Relaxed crystal structures

LuHf4N5 (R-3m), relaxed in r2SCAN:
{"group": "R-3m", "cell": {"a": 3.226, "c": 39.466}, "sites": [["Lu", "3a", 0, 0, 0], ["Hf", "6c", 0, 0, 0.1996], ["Hf", "6c", 0, 0, 0.4015], ["N", "3b", 0, 0, 0.5], ["N", "6c", 0, 0, 0.1008], ["N", "6c", 0, 0, 0.2975]]}

LuHf4N5 (I4/m), relaxed in r2SCAN:
{"group": "I4/m", "cell": {"a": 7.201, "c": 4.562}, "sites": [["Lu", "2a", 0, 0, 0], ["Hf", "8h", 0.2, 0.3978, 0], ["N", "2b", 0, 0, 0.5], ["N", "8h", 0.3052, 0.0998, 0]]}
